Relaxed structures from a DFT study of an N vacancy near the interface of SiO2 on the polar faces of GaN

They can include metastable forms and reference structures, such as a clean host or a free molecule. Learned potentials proposed many of the starting structures, and made any amorphous part.

A periodic cell (Ga79H6N74O73Si33, charge -4, net moment 1 μB), relaxed in r2SCAN:
265
Lattice="11.4786 0 0 -0.4415 11.4701 0 0.483 -0.349 25.1699" pbc="T T T"
N 2.302 8.867 0.415
N 8.467 7.237 0.481
N 9.387 4.201 0.646
N 4.602 11.132 0.572
N 6.262 4.894 0.68
N 3.24 5.753 0.699
N 0.125 6.497 0.71
N 5.421 8.026 0.671
N 1.888 0.485 0.819
N 7.225 1.929 0.814
N 1.005 3.501 0.837
N 10.715 9.591 0.806
N 7.731 10.379 0.8
N 10.322 1.214 0.884
N 4.084 2.744 0.893
Ga 4.084 9.364 1.224
Ga 3.725 0.906 1.342
Ga 8.021 5.452 1.265
Ga 1.895 7.073 1.282
Ga 10.263 7.761 1.266
Ga 7.207 8.573 1.332
Ga 1.033 10.112 1.329
Ga 6.769 0.14 1.381
Ga 8.978 2.465 1.431
Ga 5.879 3.178 1.433
Ga 2.764 4.024 1.443
Ga 11.109 4.762 1.385
Ga 5.029 6.197 1.397
Ga 0.57 1.735 1.501
Ga 9.458 10.915 1.494
N 8.081 5.532 3.199
N 1.926 7.065 3.239
N 10.275 7.813 3.228
N 4.111 9.329 3.195
N 6.77 0.132 3.316
N 3.677 0.89 3.289
N 5.851 3.114 3.293
N 11.143 4.757 3.324
N 5.04 6.242 3.313
N 7.211 8.569 3.256
N 1.034 10.094 3.267
N 0.593 1.717 3.403
N 8.957 2.482 3.361
N 2.775 4.012 3.353
N 9.43 10.886 3.401
Ga 0.142 6.558 3.919
Ga 8.518 7.277 3.939
Ga 5.444 8.04 3.936
Ga 2.37 8.836 3.934
Ga 1.92 0.409 3.965
Ga 10.289 1.223 4.026
Ga 7.188 1.931 4
Ga 4.097 2.689 3.971
Ga 1.008 3.521 4.011
Ga 9.343 4.297 3.999
Ga 3.28 5.797 3.983
Ga 10.75 9.575 3.962
Ga 7.647 10.342 3.984
Ga 4.559 11.098 3.953
Ga 6.349 4.876 4.145
N 1.9 0.431 5.894
N 7.175 1.98 5.923
N 4.035 2.695 5.893
N 0.992 3.543 5.927
N 9.296 4.362 5.939
N 3.345 5.826 5.907
N 0.177 6.584 5.872
N 8.589 7.416 5.87
N 5.46 8.115 5.87
N 2.376 8.867 5.876
N 10.776 9.638 5.9
N 7.653 10.402 5.918
N 4.559 11.132 5.895
N 10.29 1.251 5.95
Ga 5.831 3.44 6.39
Ga 3.666 0.933 6.547
Ga 2.8 4.064 6.525
Ga 11.109 4.814 6.537
Ga 1.984 7.065 6.525
Ga 10.322 7.858 6.546
Ga 9.428 10.909 6.547
Ga 6.76 0.209 6.566
Ga 0.607 1.737 6.56
Ga 8.924 2.544 6.554
Ga 7.829 5.709 6.602
Ga 7.212 8.609 6.564
Ga 4.149 9.34 6.564
Ga 1.056 10.134 6.563
Ga 5.298 6.236 6.672
N 2.784 4.077 8.45
N 6.79 0.203 8.508
N 3.684 0.961 8.482
N 0.641 1.73 8.497
N 8.976 2.503 8.484
N 5.91 3.311 8.451
N 11.17 4.795 8.468
N 1.942 7.099 8.454
N 10.3 7.869 8.509
N 7.219 8.627 8.531
N 4.159 9.369 8.51
N 1.075 10.159 8.511
N 9.46 10.909 8.486
N 8.091 5.568 8.63
N 5.013 6.359 8.642
Ga 4.122 2.795 9.013
Ga 10.331 1.251 9.101
Ga 7.198 2.018 9.12
Ga 1.042 3.536 9.122
Ga 0.185 6.576 9.057
Ga 10.797 9.658 9.136
Ga 4.57 11.164 9.138
Ga 1.948 0.467 9.223
Ga 9.416 4.275 9.155
Ga 3.252 5.834 9.184
Ga 8.52 7.349 9.19
Ga 2.394 8.86 9.167
Ga 7.696 10.41 9.159
Ga 6.305 5.054 9.264
Ga 5.468 8.117 9.276
N 4.062 2.825 10.908
N 10.36 1.249 10.995
N 1.023 3.564 11.046
N 0.185 6.591 10.973
N 7.197 2.007 11.09
N 9.424 4.226 11.092
N 3.255 5.844 11.108
N 2.402 8.85 11.073
N 10.84 9.634 11.122
N 7.756 10.421 11.096
N 4.58 11.198 11.065
N 1.987 0.463 11.239
N 8.543 7.347 11.209
N 5.517 8.113 11.246
N 6.276 5.015 11.309
Ga 10.354 7.837 11.441
Ga 6.804 0.202 11.677
Ga 3.796 1.086 11.661
Ga 9.003 2.432 11.734
Ga 5.779 3.168 11.699
Ga 2.773 4.067 11.741
Ga 11.19 4.826 11.65
Ga 9.541 10.964 11.696
Ga 8.105 5.488 11.77
Ga 1.927 7.09 11.805
Ga 0.596 1.787 11.86
Ga 4.946 6.351 11.949
Ga 7.262 8.692 11.892
Ga 4.137 9.417 11.881
Ga 1.149 10.104 11.855
O 4.885 2.061 13.184
H 2.774 3.975 13.268
H 1.762 6.962 13.313
O 6.618 -0.106 13.435
O 11.078 5.382 13.387
O 10.115 11.266 13.411
O 8.94 1.924 13.495
O 8.386 5.292 13.544
O 1.336 9.672 13.63
O 7.412 9.016 13.699
O 4.747 6.371 13.811
Si 9.788 5.345 14.317
Si 9.677 0.769 14.356
Si 6.944 10.38 14.438
Si 4.923 2.39 14.777
O 6.073 3.556 14.91
Si 2.262 9.449 14.905
O 3.11 8.071 15.046
O 3.32 10.688 15.004
Si 3.877 6.649 15.132
O 8.184 11.224 15.102
O 3.471 2.901 15.293
O 9.895 4.086 15.324
O 9.744 6.682 15.291
O 2.75 5.466 15.364
O 10.587 1.508 15.507
O 5.33 1.154 15.742
O 5.865 10.122 15.651
O 0.904 3.446 15.775
Si 2.433 3.976 15.909
Si 10.839 3.013 16.042
Si 4.575 11.043 15.954
O 7.424 5.696 16.051
Si 6.798 4.187 16.206
O 1.371 9.501 16.259
Si 8.593 6.8 16.403
O 4.769 6.699 16.554
O 8.179 8.369 16.626
O 7.839 3.115 16.824
O 10.375 9.884 16.916
O 5.627 4.354 17.328
O 2.657 4.014 17.501
Si 0.391 9.578 17.493
Si 8.892 9.552 17.485
O 4.131 10.768 17.494
O 10.336 3.054 17.623
O 7.905 10.81 17.759
Si 5.265 5.847 17.853
O 9.139 6.355 17.873
Si 8.786 3.033 18.139
O 0.434 8.172 18.335
O 0.867 10.784 18.497
O 6.604 6.333 18.694
Si 2.72 4.802 18.882
O 4.062 5.72 18.935
Si 4.75 -0.206 19.011
O 8.479 1.676 18.957
O 9.248 9.07 19.007
Si 7.876 0.185 19.069
O 8.362 4.259 19.137
O 1.435 5.771 19.081
Si 8.142 5.87 19.056
O 6.288 0.219 19.227
O 3.874 1.146 19.226
Si 0.952 7.24 19.555
Si 1.095 -0.203 20.035
O 2.764 3.614 19.967
O 3.876 10.04 20.003
O 2.24 7.95 20.225
O 1.58 1.316 20.334
Si 3.04 2.059 20.282
Si 9.352 10.003 20.334
O 8.02 10.91 20.397
O 10.566 11.073 20.365
O 8.594 6.543 20.453
O 11.226 7.001 20.632
Si 2.762 9.31 20.935
O 1.498 10.318 21.031
Si 9.774 7.276 21.287
O 9.546 8.873 21.452
O 3.945 2.154 21.611
O 5.349 0.01 22.305
O 3.203 8.902 22.443
Si 4.835 1.456 22.757
O 9.656 6.72 22.819
O 5.727 8.958 23.379
O 6.054 2.243 23.476
O 9.821 2.236 23.547
O 4.918 4.473 23.466
O 11.074 4.599 23.488
O 2.34 5.063 23.54
O 1.103 7.653 23.499
O 8.368 4.376 23.55
O 6.99 6.58 23.631
O 7.796 -0.251 23.733
O 1.131 1.19 23.685
O 4.293 6.911 23.775
Si 2.275 8.7 23.79
O 8.342 8.659 23.763
O 1.649 10.21 23.84
Ga 5.606 10.698 23.776
O 9.921 10.675 23.773
O 3.698 1.031 23.895
Ga 6.61 4.008 23.933
Ga 0.767 5.897 23.943
Si 8.537 7.079 23.936
Si 9.802 3.771 24.006
Ga 10.87 0.908 24.102
Si 3.791 5.389 24.086
Si 5.745 7.565 24.084
Si 2.314 0.286 24.242
Si 8.459 10.187 24.212
H 7.723 1.518 24.961
H 4.577 2.419 25.048
H 1.495 3.108 24.985
H 11.144 9.36 24.961

A periodic cell (Ga79H6N74O73Si33, charge -3), relaxed in r2SCAN:
265
Lattice="11.4786 0 0 -0.4415 11.4701 0 0.483 -0.349 25.1699" pbc="T T T"
N 2.289 8.851 0.417
N 8.448 7.194 0.509
N 4.586 11.111 0.562
N 9.359 4.198 0.686
N 6.239 4.873 0.697
N 3.225 5.741 0.709
N 0.111 6.483 0.717
N 5.408 8.004 0.675
N 1.87 0.467 0.815
N 7.215 1.906 0.808
N 0.987 3.489 0.841
N 10.699 9.566 0.807
N 7.721 10.352 0.803
N 10.309 1.196 0.884
N 4.057 2.726 0.889
Ga 4.069 9.346 1.211
Ga 3.706 0.884 1.323
Ga 7.979 5.425 1.311
Ga 1.879 7.061 1.281
Ga 10.244 7.739 1.267
Ga 7.196 8.55 1.327
Ga 1.017 10.095 1.318
Ga 6.756 0.112 1.356
Ga 8.967 2.443 1.427
Ga 5.856 3.144 1.407
Ga 2.745 4.012 1.441
Ga 11.095 4.75 1.388
Ga 5.01 6.181 1.399
Ga 0.557 1.719 1.492
Ga 9.447 10.896 1.484
N 1.912 7.048 3.245
N 10.247 7.783 3.235
N 4.096 9.31 3.186
N 6.757 0.1 3.294
N 3.66 0.87 3.278
N 5.832 3.067 3.272
N 11.117 4.745 3.331
N 7.996 5.488 3.285
N 5.03 6.221 3.328
N 7.201 8.544 3.256
N 1.017 10.075 3.262
N 0.583 1.706 3.4
N 8.949 2.464 3.361
N 2.759 4.001 3.357
N 9.422 10.868 3.395
Ga 0.128 6.544 3.921
Ga 5.43 8.039 3.923
Ga 2.357 8.823 3.927
Ga 4.546 11.081 3.935
Ga 1.903 0.39 3.953
Ga 10.284 1.203 4.017
Ga 7.186 1.885 3.962
Ga 4.069 2.663 3.951
Ga 0.99 3.507 4.008
Ga 9.329 4.274 4.008
Ga 3.262 5.786 3.986
Ga 8.496 7.258 3.955
Ga 10.736 9.554 3.952
Ga 7.641 10.321 3.964
Ga 6.257 4.805 4.117
N 1.901 0.429 5.888
N 10.296 1.245 5.946
N 7.198 1.934 5.885
N 4.055 2.712 5.883
N 0.988 3.542 5.929
N 9.267 4.365 5.947
N 3.382 5.822 5.917
N 0.177 6.575 5.874
N 8.567 7.387 5.887
N 5.459 8.161 5.855
N 2.371 8.858 5.868
N 10.769 9.62 5.89
N 7.661 10.393 5.897
N 4.554 11.137 5.877
Ga 5.888 3.355 6.312
Ga 3.671 0.937 6.531
Ga 8.926 2.534 6.533
Ga 2.798 4.065 6.524
Ga 11.099 4.814 6.536
Ga 1.988 7.061 6.531
Ga 9.43 10.897 6.53
Ga 6.761 0.181 6.55
Ga 0.609 1.731 6.554
Ga 10.315 7.846 6.551
Ga 7.217 8.626 6.566
Ga 4.132 9.359 6.566
Ga 1.05 10.123 6.553
Ga 7.831 5.714 6.676
Ga 5.29 6.354 6.662
N 5.898 3.352 8.361
N 6.791 0.212 8.482
N 3.689 0.969 8.461
N 0.631 1.73 8.508
N 8.957 2.519 8.457
N 2.773 4.08 8.45
N 11.163 4.801 8.469
N 1.937 7.098 8.451
N 10.294 7.875 8.509
N 7.213 8.635 8.522
N 4.152 9.373 8.501
N 1.071 10.156 8.499
N 9.456 10.901 8.468
N 8.085 5.585 8.645
N 5.003 6.366 8.607
Ga 10.288 1.244 9.035
Ga 4.124 2.802 8.996
Ga 7.175 2.035 9.085
Ga 1.034 3.553 9.101
Ga 0.182 6.589 9.064
Ga 10.797 9.66 9.145
Ga 7.689 10.416 9.149
Ga 4.575 11.162 9.141
Ga 1.97 0.447 9.174
Ga 9.408 4.282 9.15
Ga 3.247 5.844 9.185
Ga 8.514 7.373 9.212
Ga 2.395 8.86 9.188
Ga 6.291 5.073 9.267
Ga 5.458 8.131 9.296
N 10.305 1.255 10.943
N 4.059 2.83 10.89
N 0.178 6.583 10.977
N 4.586 11.218 11.044
N 7.186 2.032 11.05
N 0.996 3.536 11.074
N 9.414 4.242 11.077
N 3.246 5.836 11.106
N 2.384 8.849 11.073
N 10.834 9.646 11.133
N 7.759 10.437 11.081
N 8.544 7.36 11.214
N 5.522 8.106 11.234
N 1.986 0.468 11.251
N 6.268 5.02 11.294
Ga 0.573 1.722 11.455
Ga 10.355 7.843 11.46
Ga 6.792 0.213 11.645
Ga 3.831 1.085 11.671
Ga 8.963 2.468 11.717
Ga 5.773 3.181 11.706
Ga 2.788 4.067 11.745
Ga 11.163 4.842 11.659
Ga 9.53 10.961 11.704
Ga 8.092 5.507 11.771
Ga 1.93 7.104 11.811
Ga 7.239 8.704 11.883
Ga 1.162 10.076 11.89
Ga 4.943 6.379 11.955
Ga 4.131 9.438 12.099
O 4.888 2.104 13.181
O 10.698 -0.001 13.33
H 2.715 3.927 13.265
H 1.746 6.943 13.315
O 6.73 0.041 13.425
O 11.085 5.341 13.403
O 9.017 2.029 13.486
O 8.395 5.29 13.536
O 7.448 9.092 13.665
O 1.303 9.69 13.672
O 4.756 6.357 13.812
Si 9.745 0.856 14.334
Si 9.787 5.356 14.328
Si 6.995 10.461 14.407
Si 4.935 2.422 14.784
O 6.093 3.576 14.915
Si 2.28 9.461 14.918
O 8.292 11.252 15.039
Si 3.898 6.667 15.137
O 3.126 8.082 15.05
O 3.314 10.715 15.057
O 3.476 2.934 15.28
O 9.742 6.713 15.271
O 9.895 4.131 15.373
O 2.763 5.492 15.37
O 10.64 1.571 15.501
O 5.916 10.202 15.614
O 5.33 1.187 15.745
O 0.918 3.498 15.785
Si 2.452 4.009 15.923
Si 4.599 11.071 15.962
Si 10.859 3.066 16.076
O 7.444 5.708 16.052
Si 6.817 4.201 16.218
O 1.39 9.482 16.278
Si 8.608 6.818 16.406
O 4.794 6.715 16.553
O 8.195 8.386 16.634
O 7.854 3.124 16.837
O 10.396 9.888 16.935
O 5.644 4.372 17.336
O 2.685 4.03 17.512
Si 0.412 9.573 17.509
Si 8.913 9.559 17.503
O 4.199 10.774 17.508
O 10.355 3.074 17.65
O 7.934 10.828 17.765
Si 5.284 5.867 17.857
O 9.159 6.366 17.873
Si 8.798 3.047 18.156
O 0.441 8.173 18.361
O 0.894 10.783 18.509
O 6.625 6.356 18.694
Si 2.747 4.816 18.895
O 4.082 5.743 18.941
Si 4.789 -0.207 19.029
O 8.503 1.69 18.974
O 9.26 9.072 19.024
Si 7.907 0.196 19.085
O 8.371 4.275 19.147
O 1.456 5.775 19.103
Si 8.159 5.887 19.058
O 3.898 1.136 19.247
O 6.321 0.229 19.261
Si 0.966 7.242 19.577
Si 1.123 -0.194 20.042
O 2.802 3.622 19.972
O 3.914 10.029 20.012
O 2.248 7.96 20.25
O 1.591 1.333 20.327
Si 3.057 2.063 20.284
Si 9.377 10 20.352
O 8.054 10.921 20.413
O 10.6 11.06 20.388
O 8.608 6.551 20.46
O 11.242 6.997 20.658
Si 2.789 9.319 20.944
O 1.546 10.352 21.046
Si 9.787 7.274 21.302
O 9.556 8.87 21.475
O 3.944 2.156 21.629
O 5.349 0.004 22.3
O 3.212 8.909 22.462
Si 4.83 1.445 22.763
O 9.662 6.697 22.834
O 5.735 8.931 23.379
O 6.046 2.228 23.498
O 4.904 4.453 23.482
O 11.068 4.566 23.529
O 1.1 7.633 23.498
O 9.781 2.222 23.598
O 8.36 4.385 23.58
O 2.324 5.04 23.556
O 6.977 6.547 23.641
O 7.789 -0.284 23.739
O 1.112 1.18 23.688
O 4.281 6.894 23.78
O 8.344 8.614 23.793
Si 2.264 8.688 23.786
O 1.616 10.188 23.849
O 9.911 10.65 23.782
Ga 5.596 10.673 23.759
O 3.687 1 23.894
Ga 6.598 3.998 23.935
Ga 0.754 5.883 23.943
Si 8.53 7.029 23.946
Si 9.783 3.761 24.038
Ga 10.852 0.887 24.097
Si 3.776 5.373 24.091
Si 5.737 7.54 24.084
Si 2.294 0.267 24.234
Si 8.451 10.15 24.211
H 7.722 1.498 24.955
H 4.543 2.408 25.044
H 1.475 3.103 24.987
H 11.129 9.331 24.961

A periodic cell (Ga79H6N74O73Si33, charge -2, net moment 1 μB), relaxed in r2SCAN:
265
Lattice="11.4786 0 0 -0.4415 11.4701 0 0.483 -0.349 25.1699" pbc="T T T"
N 2.293 8.829 0.428
N 8.448 7.167 0.518
N 4.583 11.09 0.581
N 9.359 4.174 0.702
N 6.237 4.847 0.715
N 3.225 5.717 0.723
N 0.114 6.463 0.728
N 5.406 7.977 0.691
N 1.869 0.443 0.822
N 7.212 1.882 0.829
N 10.697 9.542 0.819
N 7.717 10.331 0.824
N 10.307 1.173 0.9
N 4.053 2.699 0.906
N 0.985 3.462 0.854
Ga 4.068 9.321 1.223
Ga 3.7 0.858 1.338
Ga 7.978 5.4 1.319
Ga 1.881 7.04 1.29
Ga 10.243 7.714 1.274
Ga 7.194 8.525 1.334
Ga 1.016 10.07 1.32
Ga 6.752 0.088 1.373
Ga 8.965 2.419 1.44
Ga 5.852 3.118 1.421
Ga 11.095 4.727 1.394
Ga 5.008 6.156 1.411
Ga 0.556 1.691 1.503
Ga 2.742 3.987 1.451
Ga 9.445 10.872 1.496
N 10.241 7.752 3.247
N 4.09 9.282 3.203
N 6.748 0.069 3.315
N 3.649 0.84 3.297
N 5.821 3.037 3.29
N 11.112 4.715 3.341
N 7.987 5.456 3.299
N 5.023 6.191 3.345
N 1.908 7.019 3.262
N 7.194 8.515 3.268
N 1.01 10.046 3.27
N 0.576 1.672 3.416
N 8.941 2.432 3.379
N 2.751 3.97 3.37
N 9.415 10.838 3.411
Ga 0.122 6.512 3.928
Ga 5.424 8.011 3.932
Ga 2.348 8.798 3.936
Ga 4.537 11.052 3.949
Ga 1.894 0.355 3.969
Ga 10.277 1.17 4.03
Ga 7.177 1.853 3.974
Ga 4.056 2.631 3.966
Ga 0.982 3.475 4.012
Ga 9.323 4.244 4.013
Ga 3.255 5.752 3.996
Ga 8.488 7.228 3.959
Ga 10.731 9.524 3.956
Ga 7.634 10.29 3.977
Ga 6.248 4.775 4.119
N 1.887 0.388 5.912
N 7.181 1.895 5.902
N 4.033 2.675 5.906
N 0.976 3.504 5.936
N 3.373 5.779 5.932
N 0.169 6.534 5.888
N 8.554 7.353 5.894
N 5.446 8.129 5.871
N 2.358 8.832 5.884
N 10.761 9.584 5.898
N 7.65 10.356 5.918
N 4.54 11.106 5.897
N 10.283 1.205 5.966
N 9.255 4.333 5.955
Ga 5.868 3.318 6.311
Ga 3.652 0.899 6.549
Ga 8.91 2.501 6.532
Ga 2.772 4.027 6.544
Ga 11.089 4.767 6.541
Ga 1.985 7.03 6.523
Ga 10.303 7.812 6.546
Ga 9.423 10.85 6.545
Ga 6.748 0.142 6.561
Ga 0.598 1.699 6.563
Ga 7.207 8.586 6.577
Ga 4.119 9.328 6.57
Ga 1.03 10.086 6.58
Ga 7.821 5.682 6.675
Ga 5.275 6.317 6.658
N 5.866 3.31 8.367
N 1.944 7.07 8.441
N 6.769 0.168 8.507
N 3.661 0.924 8.492
N 0.615 1.691 8.517
N 8.932 2.483 8.458
N 2.73 4.037 8.483
N 11.149 4.742 8.48
N 10.28 7.827 8.499
N 7.206 8.592 8.543
N 4.141 9.339 8.518
N 1.04 10.111 8.546
N 9.45 10.839 8.491
N 8.064 5.548 8.648
N 4.986 6.326 8.614
Ga 10.272 1.202 9.01
Ga 4.092 2.765 9.003
Ga 0.178 6.55 9.007
Ga 7.15 2 9.071
Ga 9.384 4.248 9.141
Ga 4.552 11.128 9.145
Ga 1.927 0.417 9.209
Ga 0.995 3.487 9.166
Ga 3.228 5.801 9.187
Ga 8.524 7.33 9.227
Ga 2.38 8.822 9.178
Ga 10.772 9.574 9.203
Ga 7.681 10.376 9.16
Ga 6.272 5.028 9.251
Ga 5.454 8.087 9.273
N 10.247 1.209 10.893
N 4.018 2.787 10.902
N 0.235 6.542 10.878
N 7.138 1.993 11.037
N 9.379 4.223 11.088
N 3.235 5.783 11.116
N 2.399 8.82 11.088
N 7.751 10.399 11.107
N 4.554 11.169 11.081
N 0.923 3.456 11.19
N 8.536 7.307 11.21
N 5.506 8.079 11.235
N 10.809 9.522 11.237
N 1.941 0.428 11.273
N 6.229 4.976 11.274
Ga 11.127 4.863 11.607
Ga 6.787 0.186 11.657
Ga 3.777 1.056 11.667
Ga 0.46 1.605 11.661
Ga 8.925 2.435 11.657
Ga 5.736 3.144 11.708
Ga 10.373 7.639 11.655
Ga 9.546 10.927 11.676
Ga 2.746 4.016 11.772
Ga 8.034 5.476 11.764
Ga 1.92 7.047 11.783
Ga 4.931 6.323 11.948
Ga 7.261 8.65 11.881
Ga 4.136 9.376 11.893
Ga 1.136 10.037 11.902
O 10.678 6.024 13.091
O 10.93 0.316 13.2
O 4.888 2.091 13.194
H 2.734 3.91 13.298
H 1.702 6.948 13.293
O 6.717 -0.029 13.431
O 8.961 2.042 13.436
O 8.195 5.337 13.566
O 7.435 9.02 13.672
O 1.399 9.765 13.685
O 4.786 6.401 13.799
Si 9.617 5.597 14.246
Si 9.819 0.954 14.254
Si 7.076 10.432 14.382
Si 4.957 2.445 14.791
O 8.482 11.184 14.821
O 6.061 3.653 14.888
Si 2.354 9.513 14.939
O 10.104 4.284 15.037
O 3.138 8.099 14.999
O 3.482 10.694 15
Si 3.925 6.697 15.125
O 3.509 2.931 15.332
O 2.813 5.507 15.344
O 9.62 6.857 15.279
O 10.595 1.702 15.471
O 5.414 1.224 15.743
O 0.972 3.535 15.7
O 6.072 10.267 15.667
Si 2.493 4.038 15.927
Si 10.887 3.22 15.952
Si 4.716 11.103 15.963
O 7.376 5.835 16.054
Si 6.781 4.309 16.177
O 1.495 9.592 16.308
Si 8.519 6.949 16.441
O 4.793 6.781 16.548
O 7.899 3.28 16.726
O 8.156 8.518 16.681
O 10.461 9.891 16.88
O 5.633 4.436 17.325
O 10.354 3.334 17.504
O 2.636 4.101 17.519
Si 0.463 9.602 17.51
Si 8.981 9.656 17.503
O 4.263 10.806 17.492
O 8.055 10.968 17.712
Si 5.271 5.932 17.859
O 9.12 6.474 17.872
Si 8.819 3.195 18.064
O 0.492 8.172 18.304
O 0.886 10.795 18.548
O 6.599 6.432 18.699
O 8.567 1.817 18.858
Si 2.744 4.863 18.917
O 4.063 5.812 18.928
Si 4.862 -0.173 19.02
Si 7.985 0.32 19.026
O 9.341 9.197 19.025
O 8.357 4.364 19.101
Si 8.135 5.973 19.063
O 6.395 0.304 19.2
O 3.949 1.153 19.247
O 1.454 5.805 19.187
Si 0.976 7.3 19.585
O 2.882 3.655 19.968
O 4.005 10.05 20.001
Si 1.177 -0.143 20.076
O 2.253 8.05 20.23
O 1.626 1.399 20.296
Si 3.109 2.092 20.279
Si 9.414 10.097 20.377
O 8.131 11.075 20.366
O 8.594 6.622 20.461
O 10.677 11.098 20.499
O 11.224 7.122 20.646
Si 2.859 9.372 20.944
O 1.67 10.463 21.066
Si 9.768 7.35 21.309
O 9.483 8.938 21.487
O 3.978 2.161 21.635
O 5.357 -0.006 22.314
O 3.242 8.91 22.459
Si 4.839 1.435 22.779
O 9.662 6.724 22.822
O 5.732 8.915 23.401
O 6.053 2.211 23.527
O 4.911 4.439 23.493
O 11.059 4.568 23.542
O 1.132 7.606 23.489
O 9.783 2.21 23.611
O 8.364 4.387 23.599
O 2.327 5.006 23.572
O 6.972 6.527 23.648
O 1.108 1.153 23.697
O 7.789 -0.302 23.755
O 4.272 6.878 23.794
O 8.33 8.593 23.823
Si 2.289 8.668 23.78
O 9.909 10.627 23.805
Ga 5.596 10.657 23.775
O 3.683 0.99 23.897
Ga 6.602 3.983 23.95
O 1.628 10.162 23.855
Ga 0.765 5.866 23.952
Si 8.528 7.006 23.951
Ga 10.848 0.868 24.109
Si 9.785 3.749 24.052
Si 3.777 5.351 24.103
Si 5.733 7.519 24.096
Si 2.296 0.244 24.237
Si 8.447 10.13 24.231
H 7.715 1.474 24.975
H 1.476 3.074 25.001
H 11.124 9.309 24.973
H 4.541 2.378 25.062
